Relaxed surfaces of Eu3Sc4O9 (R3)

Miller indices refer to the conventional cell with roughly a = 5.6 Å, c = 23.6 Å. A slab's termination, or an adsorbate's site, needn't be the most stable one. Unless it was free, the lattice is the bulk crystal's, which may come from another functional.

A (01-12) slab (9 Eu, 27 O and 12 Sc atoms, net moment 63 μB), relaxed in r2SCAN with the first 16 atoms held:
48
Lattice="5.6398 0 0 0 8.5043 0 0 0 28.5645" pbc="T T F"
Eu 2.82 2.785 12.242
O 5.239 3.099 12.381
O 3.164 0.13 12.934
Eu 0 0.646 13.118
O 1.132 5.346 13.813
Sc 2.82 6.504 13.784
O 1.603 2.301 14.305
Sc 0 3.595 14.34
O 4.072 5.057 14.511
Sc 2.82 0.739 14.919
O 4.437 2.035 14.946
O 1.262 7.829 14.876
O 4.034 7.601 15.427
Sc 0 6.294 15.459
Eu 2.82 3.651 16.126
O 0.436 4.306 16.322
O 2.307 4.771 7.872
Eu 0.109 5.504 8.061
Eu 2.715 2.556 8.538
O 0.507 1.678 8.561
O 4.187 7.13 9.392
Sc 0.023 0.012 9.603
O 4.564 4.236 9.659
Sc 2.884 5.486 9.666
O 1.33 6.924 9.741
O 4.065 1.251 10.413
Sc 0.027 2.689 10.36
O 1.708 3.869 10.43
Sc 2.879 8.125 10.968
O 1.228 0.949 11.07
Eu 0.033 5.571 11.624
O 3.142 6.144 11.786
Eu 0.023 0.916 16.79
O 2.477 1.163 16.983
O 0.043 6.885 17.44
Eu 3.08 7.295 17.799
O 3.942 3.545 18.203
Sc 0.123 4.614 18.286
O 4.517 0.415 19.047
Sc 2.839 1.665 19.018
O 1.237 3.122 19.067
O 1.678 5.8 19.183
Sc 0.232 7.284 19.397
O 1.58 0.237 19.69
O 4.563 5.736 19.714
Sc 3.038 4.423 19.785
Eu 0.023 1.899 20.62
O 3.436 2.704 20.745

A (01-12) slab (9 Eu, 27 O and 12 Sc atoms, net moment 63 μB), relaxed in r2SCAN with the first 16 atoms held:
48
Lattice="5.6398 0 0 0 8.5043 0 0 0 28.4427" pbc="T T F"
O 0.344 2 12.242
Eu 2.82 2.516 12.426
O 3.952 7.216 13.121
Sc 0 8.374 13.091
O 4.423 4.171 13.613
Sc 2.82 5.465 13.648
O 1.252 6.927 13.819
O 4.082 1.195 14.184
Sc 0 2.609 14.227
O 1.617 3.906 14.254
O 1.214 0.967 14.735
Sc 2.82 8.164 14.767
Eu 0 5.521 15.434
O 3.256 6.176 15.63
Eu 2.82 2.785 16.062
O 5.239 3.099 16.201
O 3.341 3.537 7.815
Eu 5.589 4.345 7.952
Sc 2.932 1.878 8.857
O 1.49 6.026 8.863
O 4.366 0.474 9.13
O 1.494 0.522 9.239
Sc 0.136 7.467 9.207
O 4.439 5.862 9.502
O 1.184 3.192 9.587
Sc 2.786 4.634 9.55
Sc 0.046 1.68 10.295
O 3.955 2.889 10.352
Eu 2.896 7.503 10.779
O 0.284 7.708 11.191
O 2.432 5.101 11.605
Eu 5.613 5.116 11.632
O 3.083 0.147 16.78
Eu 0.038 0.637 16.993
O 1.106 5.486 17.502
Sc 2.871 6.581 17.596
O 1.68 2.37 18.135
Sc 0.014 3.586 18.179
O 4.065 5.051 18.266
Sc 2.887 0.745 18.924
O 4.551 2.041 18.864
O 1.331 7.848 18.898
Sc 0.03 6.238 19.083
O 4.225 7.668 19.089
Eu 2.745 3.688 19.989
O 0.548 4.533 20.017
Eu 0.133 0.843 20.517
O 2.355 1.484 20.712

A (0001) slab (6 Eu, 18 O and 8 Sc atoms, net moment 42 μB), relaxed in r2SCAN with the first 12 atoms held:
32
Lattice="5.6398 0 0 -2.8199 4.8842 0 0 0 30.725" pbc="T T F"
Sc 0 3.256 12.664
Eu 2.82 1.628 13.4
O 0.436 1.697 14.08
O -1.568 3.658 14.08
O 1.132 4.414 14.08
Sc 0 0 15.139
Sc 0 3.256 15.586
O 0.344 1.6 16.781
O -1.606 3.786 16.781
O 1.262 4.382 16.781
Eu 2.82 1.628 17.328
Sc 0 0 18.104
Sc 0 0 8.113
O 4.037 0.34 9.1
O 1.096 1.218 9.1
O 3.327 3.326 9.1
Eu 0 3.256 9.547
Sc 2.82 1.628 10.157
Eu 0 0 11.363
O 2.416 0.013 11.499
O 4.421 2.086 11.499
O 1.623 2.786 11.499
Eu 0 3.256 19.081
O 1.637 0.469 19.269
O 4.415 1.184 19.269
O 2.407 3.232 19.269
Sc 2.82 1.628 20.611
Eu 0 0 21.178
O 1.102 1.983 21.712
O -1.653 2.938 21.712
O 0.551 4.847 21.712
Sc 0 3.256 22.596

A (02-27) slab (18 Eu, 54 O and 24 Sc atoms, net moment 126 μB), relaxed in r2SCAN with the first 32 atoms held:
96
Lattice="5.6398 0 0 2.8199 19.4104 0 0 0 26.3216" pbc="T T F"
O 4.082 15.006 11.684
O 4.423 18.033 11.82
Eu 2.82 7.844 11.903
Eu 5.64 10.652 11.928
Sc 2.82 13.377 11.894
O 1.132 1.698 12.049
O 3.164 5.101 11.959
O 5.239 8.117 12.111
Sc 5.64 16.371 12.054
O 6.854 14.656 12.166
Sc 2.82 19.283 12.155
Sc 2.82 2.832 12.29
Eu 5.64 5.56 12.257
O 3.256 11.242 12.271
O 7.257 17.625 12.382
O 4.072 1.255 12.661
O 1.262 3.867 13.661
O 1.603 6.894 13.797
Sc 5.64 2.238 13.87
O 3.164 13.372 13.936
Eu 2.82 16.115 13.879
Eu 5.64 18.923 13.905
Sc 2.82 5.232 14.031
O 6.772 9.97 14.026
O 4.034 3.517 14.143
Sc 5.64 8.144 14.132
O 5.239 16.388 14.088
O 0.436 0.103 14.248
Eu 5.64 13.831 14.234
Sc 2.82 11.103 14.267
O 4.437 6.486 14.359
O 4.072 9.526 14.638
O 6.175 7.685 8.031
Eu 2.732 13.511 8.016
O 4.353 1.345 8.11
O 2.368 11.148 8.149
Sc 5.738 16.352 8.143
O 7.17 17.64 8.051
Sc 2.853 19.211 8.111
Sc 2.961 2.721 8.231
O 1.785 4.489 8.218
Eu 2.713 8.58 8.196
O 1.531 1.279 8.336
O 6.074 14.102 8.294
Eu 5.658 11.506 8.404
Sc 5.894 5.694 8.465
O 4.322 17.713 8.457
O 4.505 4.296 8.755
O 3.89 6.946 9.664
Eu 5.792 2.427 9.846
O 4.51 9.865 9.756
Eu 5.679 19.236 9.79
Sc 2.94 5.128 9.893
Sc 5.592 8.125 9.984
O 4.008 12.792 10.029
O 6.052 16.123 10.063
O 8.166 19.297 10.12
Sc 2.836 10.998 10.158
Eu 2.843 16.792 10.182
O 2.843 2.92 10.257
O 1.067 6.19 10.264
O 1.659 9.304 10.337
Sc 5.634 14.053 10.352
O 6.878 12.38 10.568
O 6.864 12.14 15.691
Sc 5.632 10.468 15.846
O 7.289 15.204 15.831
O 5.664 2.247 15.935
O 6.66 18.39 15.918
Eu 2.878 7.706 15.957
Eu 5.617 5.017 16.119
O 2.474 5.273 16.058
O 6.192 8.425 16.093
Sc 2.819 13.508 16.055
O 3.995 11.745 16.162
Sc 5.597 16.415 16.181
Sc 2.912 19.371 16.284
Eu 2.916 2.642 16.369
O 4.499 14.668 16.418
O 3.96 17.646 16.672
O 1.625 0.854 17.479
O 4.473 6.726 17.597
Sc 5.822 18.824 17.713
O 4.299 3.817 17.826
Eu 5.63 13.042 17.788
O 4.528 0.665 17.923
O 5.969 10.354 17.925
Eu 2.728 15.981 17.942
Sc 5.752 2.386 17.963
O 1.497 3.811 18.042
Sc 2.866 5.331 18.038
Sc 5.846 8.092 17.991
Eu 2.68 11.013 18.137
O 2.363 13.34 18.066
O 6.224 16.837 18.136
O 1.822 7.119 18.261

A (01-15) slab (12 Eu, 36 O and 16 Sc atoms, net moment 84 μB), relaxed in r2SCAN with the first 23 atoms held:
64
Lattice="5.6398 0 0 2.8199 11.3131 0 0 0 28.8123" pbc="T T F"
Eu 2.82 5.406 12.001
Eu 5.64 7.716 12.051
O 2.419 7.949 12.304
Eu 2.82 10.477 12.567
Sc 2.82 1.853 13.009
O 6.076 10.998 13.008
O 4.082 3.493 13.087
O 1.214 3.064 13.501
Sc 5.64 4.773 13.69
O 4.423 6.45 13.75
O 1.617 5.951 14.233
Sc 2.82 7.623 14.299
O 3.952 9.439 14.514
Sc 5.64 10.513 14.949
O 3.164 1.492 15.019
O 6.891 8.895 15.038
Eu 5.64 1.891 15.393
Eu 2.82 4.202 15.443
O 5.239 4.435 15.696
Eu 5.64 6.962 15.959
O 3.256 7.484 16.4
Sc 2.82 9.652 16.401
O 4.082 11.292 16.479
O 4.673 5.074 8.041
O 3.481 8.273 8.286
Sc 3.241 6.223 8.605
Eu 5.651 9.017 8.592
O 2.544 0.358 8.887
Eu 3.413 2.811 8.915
Eu 0.26 0.592 9.289
O 2.261 4.655 9.464
Sc 5.948 5.193 9.608
O 6.884 7.166 9.623
O 5.649 2.993 9.652
Sc 2.852 8.386 10.25
O 7.393 10.12 10.333
O 4.131 6.602 10.371
O 4.533 9.51 10.789
Sc 5.726 11.202 10.851
O 3.934 1.653 11.192
O 1.195 1.067 11.57
Sc 5.608 2.762 11.637
O 6.02 4.94 11.667
O 6.833 10.842 16.873
Sc 2.85 1.235 17.122
O 1.666 2.95 17.18
O 4.514 2.345 17.658
Sc 5.637 4.05 17.724
O 6.685 6.06 17.817
Sc 2.888 6.952 18.328
O 4.016 5.265 18.414
O 2.999 9.339 18.425
Eu 5.686 0.519 18.828
Eu 5.744 9.402 18.909
O 2.46 0.953 19.19
Eu 2.782 3.449 19.452
Sc 5.756 6.134 19.643
O 6.233 4.183 19.732
O 4.333 7.56 19.795
O 7.202 7.514 19.985
Sc 2.941 8.976 20.445
O 7.216 10.549 20.502
O 4.391 10.256 20.915
Sc 2.88 0.316 21.021
